Relaxed structures: TiMnTe4

In TiMnTe4, one Te atom in 16 (next to 3 Ti) was replaced by P or Sb. All runs used one cell of 24 atoms, in which the atoms and the lattice relaxed.

P substituting for Te (next to 3 Ti) in TiMnTe4 (P-3m1), 1 in 16, spin-polarized, relaxed in r2SCAN+rVV10:
{"group": "P3m1", "cell": {"a": 7.652, "c": 12.525}, "sites": [["Mn", "1b", "1/3", "2/3", 0.9965], ["Mn", "3d", 0.3329, 0.1665, 0.999], ["P", "1a", 0, 0, 0.6068], ["Te", "1a", 0, 0, 0.1205], ["Te", "1c", "2/3", "1/3", 0.3782], ["Te", "1c", "2/3", "1/3", 0.8783], ["Te", "3d", 0.1645, 0.329, 0.8753], ["Te", "3d", 0.1683, 0.3365, 0.3684], ["Te", "3d", 0.5003, 0.0005, 0.1203], ["Te", "3d", 0.5003, 0.0006, 0.6351], ["Ti", "1b", "1/3", "2/3", 0.5047], ["Ti", "3d", 0.3107, 0.1553, 0.5069]]}

P substituting for Te (next to 3 Ti) in TiMnTe4 (P-3m1), 1 in 16, spin-polarized, relaxed in rVV10:
{"group": "P3m1", "cell": {"a": 7.679, "c": 12.593}, "sites": [["Mn", "1b", "1/3", "2/3", 0.997], ["Mn", "3d", 0.3329, 0.1665, 0.9992], ["P", "1a", 0, 0, 0.6088], ["Te", "1a", 0, 0, 0.1209], ["Te", "1c", "2/3", "1/3", 0.3758], ["Te", "1c", "2/3", "1/3", 0.8784], ["Te", "3d", 0.0005, 0.5002, 0.1203], ["Te", "3d", 0.1651, 0.3302, 0.8756], ["Te", "3d", 0.1682, 0.3364, 0.3657], ["Te", "3d", 0.5005, 0.001, 0.637], ["Ti", "1b", "1/3", "2/3", 0.5044], ["Ti", "3d", 0.3096, 0.1548, 0.507]]}

Sb substituting for Te (next to 3 Ti) in TiMnTe4 (P-3m1), 1 in 16, spin-polarized, relaxed in r2SCAN+rVV10:
{"group": "P3m1", "cell": {"a": 7.68, "c": 12.568}, "sites": [["Mn", "1b", "1/3", "2/3", 0.9968], ["Mn", "3d", 0.3324, 0.1662, 0.9976], ["Sb", "1a", 0, 0, 0.6383], ["Te", "1a", 0, 0, 0.1195], ["Te", "1c", "2/3", "1/3", 0.3706], ["Te", "1c", "2/3", "1/3", 0.8777], ["Te", "3d", 0.0002, 0.5001, 0.1184], ["Te", "3d", 0.0012, 0.5006, 0.6344], ["Te", "3d", 0.1656, 0.3312, 0.8753], ["Te", "3d", 0.1663, 0.3327, 0.3701], ["Ti", "1b", "1/3", "2/3", 0.5017], ["Ti", "3d", 0.3319, 0.166, 0.5027]]}

Sb substituting for Te (next to 3 Ti) in TiMnTe4 (P-3m1), 1 in 16, spin-polarized, relaxed in rVV10:
{"group": "P3m1", "cell": {"a": 7.703, "c": 12.645}, "sites": [["Mn", "1b", "1/3", "2/3", 0.998], ["Mn", "3d", 0.333, 0.1665, 0.9987], ["Sb", "1a", 0, 0, 0.6395], ["Te", "1a", 0, 0, 0.1198], ["Te", "1c", "2/3", "1/3", 0.3669], ["Te", "1c", "2/3", "1/3", 0.8786], ["Te", "3d", 0.0009, 0.5005, 0.6358], ["Te", "3d", 0.1655, 0.331, 0.8771], ["Te", "3d", 0.1664, 0.3328, 0.3665], ["Te", "3d", 0.5, 0.0001, 0.1194], ["Ti", "1b", "1/3", "2/3", 0.5008], ["Ti", "3d", 0.3319, 0.166, 0.5013]]}
